Relaxed surfaces of Ni2SiP (Pbca)

Miller indices refer to the conventional cell with roughly a = 4.9 Å, b = 13.6 Å, c = 5.9 Å. A slab's termination, or an adsorbate's site, needn't be the most stable one. Unless it was free, the lattice is the bulk crystal's, which may come from another functional.

A (010) slab (16 Ni, 8 P and 8 Si atoms), relaxed in RPBE:
32
Lattice="5.0263 0 0 0 5.9441 0 0 0 25.8312" pbc="T T F"
P 1.654 3.237 6.939
P 4.167 5.679 6.939
Ni 2.489 1.156 7.213
Ni 5.002 1.816 7.213
Ni 0.063 4.15 8.51
Ni 2.576 4.766 8.51
Si 0.901 0.419 8.681
Si 3.414 2.553 8.681
Si 1.566 3.447 10.255
Si 4.08 5.469 10.255
Ni 2.433 1.195 10.412
Ni 4.947 1.777 10.412
Ni 0.052 4.142 11.9
Ni 2.565 4.774 11.9
P 0.894 0.346 11.976
P 3.407 2.626 11.976
Ni 0.052 1.17 13.932
Ni 2.565 1.802 13.932
P 0.894 3.318 13.855
P 3.407 5.598 13.855
Ni 2.433 4.167 15.419
Ni 4.947 4.749 15.419
Si 1.566 0.475 15.576
Si 4.08 2.497 15.576
Si 0.901 3.391 17.151
Si 3.414 5.525 17.151
Ni 0.063 1.178 17.321
Ni 2.576 1.794 17.321
Ni 2.489 4.128 18.618
Ni 5.002 4.788 18.618
P 1.654 0.265 18.892
P 4.167 2.707 18.892

A (010) slab with H added as an adsorbate (1 H, 32 Ni, 16 P and 16 Si atoms), relaxed in RPBE with the first 32 atoms held:
65
Lattice="5.0263 5.9441 0 -5.0263 5.9441 0 0 0 25.8312" pbc="T T F"
P 1.654 3.237 5.689
P -0.86 5.679 5.689
P 4.167 5.679 5.689
P 1.654 9.181 5.689
Ni -0.024 1.816 5.963
Ni -2.537 7.1 5.963
Ni 2.489 7.1 5.963
Ni -0.024 7.76 5.963
Ni 0.063 4.15 7.26
Ni -2.45 4.766 7.26
Ni 2.576 4.766 7.26
Ni 0.063 10.094 7.26
Si -1.612 2.553 7.431
Si -4.125 6.363 7.431
Si 0.901 6.363 7.431
Si -1.612 8.497 7.431
Si 1.566 3.447 9.005
Si -0.947 5.469 9.005
Si 4.08 5.469 9.005
Si 1.566 9.391 9.005
Ni -0.08 1.777 9.162
Ni -2.593 7.14 9.162
Ni 2.433 7.14 9.162
Ni -0.08 7.721 9.162
Ni 0.052 4.142 10.65
Ni -2.461 4.774 10.65
Ni 2.565 4.774 10.65
Ni 0.052 10.086 10.65
P -1.619 2.626 10.726
P -4.132 6.29 10.726
P 0.894 6.29 10.726
P -1.619 8.57 10.726
P 0.88 3.318 12.615
P -1.613 5.578 12.618
P 3.42 5.588 12.592
P 0.896 9.258 12.61
Ni 0.047 1.165 12.674
Ni 0.05 7.108 12.683
Ni -2.473 7.729 12.663
Ni 2.555 7.724 12.663
Ni 2.437 4.167 14.139
Ni -2.595 4.152 14.19
Ni -0.084 4.735 14.231
Ni -0.081 10.677 14.175
Si -0.962 2.472 14.319
Si -3.461 6.419 14.318
Si 1.565 6.423 14.331
Si -0.967 8.417 14.323
Si 0.961 3.367 15.882
Si -1.648 5.534 15.908
Si 3.406 5.491 15.897
Si 0.884 9.306 15.895
Ni 0.058 1.162 16.054
Ni 0.057 7.095 16.077
Ni -2.439 7.721 16.099
Ni 2.559 7.693 16.123
Ni -0.026 4.755 17.326
Ni -2.571 4.134 17.374
Ni 2.493 4.107 17.394
Ni -0.034 10.715 17.355
P -0.901 2.698 17.557
P -3.394 6.203 17.663
P 1.64 6.168 17.675
P -0.845 8.634 17.671
H -0.632 2.131 18.84

A (010) slab with H added as an adsorbate (1 H, 32 Ni, 16 P and 16 Si atoms), relaxed in RPBE with the first 32 atoms held:
65
Lattice="5.0263 5.9441 0 -5.0263 5.9441 0 0 0 25.8312" pbc="T T F"
P 1.654 3.237 5.689
P -0.86 5.679 5.689
P 4.167 5.679 5.689
P 1.654 9.181 5.689
Ni -0.024 1.816 5.963
Ni -2.537 7.1 5.963
Ni 2.489 7.1 5.963
Ni -0.024 7.76 5.963
Ni 0.063 4.15 7.26
Ni -2.45 4.766 7.26
Ni 2.576 4.766 7.26
Ni 0.063 10.094 7.26
Si -1.612 2.553 7.431
Si -4.125 6.363 7.431
Si 0.901 6.363 7.431
Si -1.612 8.497 7.431
Si 1.566 3.447 9.005
Si -0.947 5.469 9.005
Si 4.08 5.469 9.005
Si 1.566 9.391 9.005
Ni -0.08 1.777 9.162
Ni -2.593 7.14 9.162
Ni 2.433 7.14 9.162
Ni -0.08 7.721 9.162
Ni 0.052 4.142 10.65
Ni -2.461 4.774 10.65
Ni 2.565 4.774 10.65
Ni 0.052 10.086 10.65
P -1.619 2.626 10.726
P -4.132 6.29 10.726
P 0.894 6.29 10.726
P -1.619 8.57 10.726
P 0.896 3.321 12.604
P -1.624 5.597 12.612
P 3.399 5.604 12.607
P 0.892 9.276 12.615
Ni 0.05 1.166 12.679
Ni 0.04 7.132 12.658
Ni -2.466 7.743 12.68
Ni 2.563 7.761 12.69
Ni -2.591 4.166 14.194
Ni 2.43 4.175 14.18
Ni -0.081 4.755 14.172
Ni -0.09 10.696 14.184
Si -0.927 2.509 14.309
Si -3.459 6.417 14.331
Si 1.542 6.429 14.302
Si -0.955 8.433 14.326
Si 0.925 3.401 15.886
Si -1.593 5.518 15.927
Si 3.379 5.552 15.913
Si 0.868 9.342 15.901
Ni 2.555 7.786 15.984
Ni 0.061 1.194 16.079
Ni 0.06 7.113 16.111
Ni -2.441 7.742 16.07
Ni -2.555 4.128 17.358
Ni 0.052 4.759 17.446
Ni -0.054 10.745 17.358
Ni 2.473 4.143 17.473
P -0.932 2.671 17.605
P -3.388 6.216 17.638
P 1.701 6.305 17.63
P -0.868 8.657 17.681
H 1.105 3.917 18.36

A (010) slab with S added as an adsorbate (32 Ni, 16 P, 1 S and 16 Si atoms), relaxed in RPBE with the first 32 atoms held:
65
Lattice="5.0263 5.9441 0 -5.0263 5.9441 0 0 0 25.8312" pbc="T T F"
P 1.654 3.237 5.689
P -0.86 5.679 5.689
P 4.167 5.679 5.689
P 1.654 9.181 5.689
Ni -0.024 1.816 5.963
Ni -2.537 7.1 5.963
Ni 2.489 7.1 5.963
Ni -0.024 7.76 5.963
Ni 0.063 4.15 7.26
Ni -2.45 4.766 7.26
Ni 2.576 4.766 7.26
Ni 0.063 10.094 7.26
Si -1.612 2.553 7.431
Si -4.125 6.363 7.431
Si 0.901 6.363 7.431
Si -1.612 8.497 7.431
Si 1.566 3.447 9.005
Si -0.947 5.469 9.005
Si 4.08 5.469 9.005
Si 1.566 9.391 9.005
Ni -0.08 1.777 9.162
Ni -2.593 7.14 9.162
Ni 2.433 7.14 9.162
Ni -0.08 7.721 9.162
Ni 0.052 4.142 10.65
Ni -2.461 4.774 10.65
Ni 2.565 4.774 10.65
Ni 0.052 10.086 10.65
P -1.619 2.626 10.726
P -4.132 6.29 10.726
P 0.894 6.29 10.726
P -1.619 8.57 10.726
P 0.885 3.336 12.621
P -1.623 5.61 12.6
P 3.388 5.598 12.619
P 0.886 9.268 12.605
Ni 0.03 1.188 12.657
Ni 0.045 7.114 12.669
Ni -2.471 7.756 12.686
Ni 2.548 7.753 12.683
Ni -2.597 4.192 14.17
Ni 2.428 4.164 14.203
Ni -0.104 4.76 14.196
Ni -0.087 10.701 14.165
Si -0.956 2.503 14.321
Si -3.493 6.43 14.296
Si 1.538 6.43 14.331
Si -0.935 8.441 14.313
Si 0.879 3.432 15.915
Si 3.397 5.541 15.889
Ni -2.5 7.764 15.947
Si 0.946 9.387 15.873
Si -1.666 5.521 15.966
Ni 2.58 7.752 16.049
Ni 0.046 1.207 16.091
Ni 0.042 7.157 16.132
Ni 2.516 4.142 17.396
Ni -0.059 4.791 17.4
Ni 0.019 10.864 17.386
Ni -2.613 4.125 17.577
P 1.64 6.215 17.624
P -3.319 6.365 17.647
P -0.759 8.733 17.625
P -0.899 2.72 17.689
S 0.712 9.512 19.06

A (010) slab with S added as an adsorbate (32 Ni, 16 P, 1 S and 16 Si atoms), relaxed in RPBE with the first 32 atoms held:
65
Lattice="5.0263 5.9441 0 -5.0263 5.9441 0 0 0 25.8312" pbc="T T F"
P 1.654 3.237 5.689
P -0.86 5.679 5.689
P 4.167 5.679 5.689
P 1.654 9.181 5.689
Ni -0.024 1.816 5.963
Ni -2.537 7.1 5.963
Ni 2.489 7.1 5.963
Ni -0.024 7.76 5.963
Ni 0.063 4.15 7.26
Ni -2.45 4.766 7.26
Ni 2.576 4.766 7.26
Ni 0.063 10.094 7.26
Si -1.612 2.553 7.431
Si -4.125 6.363 7.431
Si 0.901 6.363 7.431
Si -1.612 8.497 7.431
Si 1.566 3.447 9.005
Si -0.947 5.469 9.005
Si 4.08 5.469 9.005
Si 1.566 9.391 9.005
Ni -0.08 1.777 9.162
Ni -2.593 7.14 9.162
Ni 2.433 7.14 9.162
Ni -0.08 7.721 9.162
Ni 0.052 4.142 10.65
Ni -2.461 4.774 10.65
Ni 2.565 4.774 10.65
Ni 0.052 10.086 10.65
P -1.619 2.626 10.726
P -4.132 6.29 10.726
P 0.894 6.29 10.726
P -1.619 8.57 10.726
P 0.885 3.32 12.607
P -1.623 5.602 12.611
P 3.409 5.607 12.606
P 0.904 9.275 12.607
Ni 0.056 1.167 12.672
Ni 0.036 7.139 12.658
Ni 2.561 7.748 12.684
Ni -2.469 7.755 12.687
Ni -2.589 4.17 14.193
Ni 2.43 4.178 14.155
Ni -0.096 4.751 14.182
Ni -0.076 10.691 14.17
Si -0.929 2.49 14.303
Si -3.46 6.429 14.33
Si 1.532 6.425 14.312
Si -0.954 8.435 14.338
Si 0.937 3.45 15.9
Si -1.631 5.544 15.928
Si 3.408 5.505 15.89
Si 0.879 9.363 15.922
Ni 2.549 7.741 16.03
Ni 0.067 1.143 16.09
Ni 0.054 7.126 16.108
Ni -2.451 7.755 16.091
P -0.898 2.69 17.421
Ni 2.503 4.144 17.392
Ni -2.563 4.165 17.45
Ni -0.044 10.751 17.399
Ni -0.026 4.815 17.464
P 1.653 6.226 17.676
P -3.413 6.258 17.665
P -0.852 8.662 17.68
S -1.083 3.661 19.257

A (010) slab with S added as an adsorbate (32 Ni, 16 P, 1 S and 16 Si atoms), relaxed in RPBE with the first 32 atoms held:
65
Lattice="5.0263 5.9441 0 -5.0263 5.9441 0 0 0 25.8312" pbc="T T F"
P 1.654 3.237 5.689
P -0.86 5.679 5.689
P 4.167 5.679 5.689
P 1.654 9.181 5.689
Ni -0.024 1.816 5.963
Ni -2.537 7.1 5.963
Ni 2.489 7.1 5.963
Ni -0.024 7.76 5.963
Ni 0.063 4.15 7.26
Ni -2.45 4.766 7.26
Ni 2.576 4.766 7.26
Ni 0.063 10.094 7.26
Si -1.612 2.553 7.431
Si -4.125 6.363 7.431
Si 0.901 6.363 7.431
Si -1.612 8.497 7.431
Si 1.566 3.447 9.005
Si -0.947 5.469 9.005
Si 4.08 5.469 9.005
Si 1.566 9.391 9.005
Ni -0.08 1.777 9.162
Ni -2.593 7.14 9.162
Ni 2.433 7.14 9.162
Ni -0.08 7.721 9.162
Ni 0.052 4.142 10.65
Ni -2.461 4.774 10.65
Ni 2.565 4.774 10.65
Ni 0.052 10.086 10.65
P -1.619 2.626 10.726
P -4.132 6.29 10.726
P 0.894 6.29 10.726
P -1.619 8.57 10.726
P 0.884 3.326 12.609
P -1.625 5.604 12.612
P 3.426 5.619 12.584
P 0.898 9.274 12.608
Ni 0.063 1.175 12.675
Ni 0.042 7.13 12.669
Ni -2.462 7.755 12.695
Ni 2.566 7.759 12.69
Ni 2.446 4.181 14.109
Ni -2.596 4.168 14.183
Ni -0.097 4.757 14.202
Ni -0.075 10.698 14.176
Si -0.921 2.502 14.311
Si -3.464 6.43 14.341
Si 1.541 6.423 14.311
Si -0.942 8.448 14.34
Si 0.989 3.423 15.841
Si -1.67 5.529 15.936
Si 3.411 5.524 15.873
Si 0.916 9.396 15.944
Ni 2.572 7.758 16.003
Ni 0.051 1.194 16.123
Ni 0.049 7.155 16.101
Ni -2.448 7.74 16.102
Ni 0 4.792 17.282
Ni 2.497 4.15 17.38
Ni -0.066 10.772 17.404
P -0.929 2.758 17.504
Ni -2.595 4.218 17.569
P 1.663 6.231 17.613
P -3.435 6.283 17.681
P -0.851 8.675 17.679
S -1.647 3.018 19.398

A (010) slab with S added as an adsorbate (32 Ni, 16 P, 1 S and 16 Si atoms), relaxed in RPBE with the first 32 atoms held:
65
Lattice="5.0263 5.9441 0 -5.0263 5.9441 0 0 0 25.8312" pbc="T T F"
P 1.654 3.237 5.689
P -0.86 5.679 5.689
P 4.167 5.679 5.689
P 1.654 9.181 5.689
Ni -0.024 1.816 5.963
Ni -2.537 7.1 5.963
Ni 2.489 7.1 5.963
Ni -0.024 7.76 5.963
Ni 0.063 4.15 7.26
Ni -2.45 4.766 7.26
Ni 2.576 4.766 7.26
Ni 0.063 10.094 7.26
Si -1.612 2.553 7.431
Si -4.125 6.363 7.431
Si 0.901 6.363 7.431
Si -1.612 8.497 7.431
Si 1.566 3.447 9.005
Si -0.947 5.469 9.005
Si 4.08 5.469 9.005
Si 1.566 9.391 9.005
Ni -0.08 1.777 9.162
Ni -2.593 7.14 9.162
Ni 2.433 7.14 9.162
Ni -0.08 7.721 9.162
Ni 0.052 4.142 10.65
Ni -2.461 4.774 10.65
Ni 2.565 4.774 10.65
Ni 0.052 10.086 10.65
P -1.619 2.626 10.726
P -4.132 6.29 10.726
P 0.894 6.29 10.726
P -1.619 8.57 10.726
P 0.901 3.314 12.607
P -1.608 5.595 12.593
P 3.41 5.586 12.617
P 0.881 9.258 12.615
Ni 0.055 1.163 12.687
Ni 0.054 7.104 12.686
Ni -2.463 7.734 12.672
Ni 2.563 7.734 12.667
Ni -2.587 4.169 14.137
Ni 2.439 4.153 14.192
Ni -0.073 4.736 14.163
Ni -0.083 10.691 14.206
Si -0.959 2.487 14.32
Si -3.453 6.423 14.332
Si 1.575 6.413 14.318
Si -0.953 8.428 14.326
Si 0.893 3.373 15.9
Si -1.606 5.505 15.893
Si 3.389 5.539 15.907
Si 0.956 9.329 15.87
Ni 0.06 7.124 16.042
Ni 0.06 1.167 16.065
Ni -2.446 7.712 16.118
Ni 2.579 7.73 16.09
Ni -0.029 10.709 17.314
Ni -2.533 4.124 17.382
Ni 2.467 4.138 17.366
Ni -0.027 4.778 17.36
P -3.392 6.186 17.644
P -0.854 2.697 17.658
P 1.631 6.215 17.661
P -0.895 8.637 17.661
S -0.523 8.054 19.518
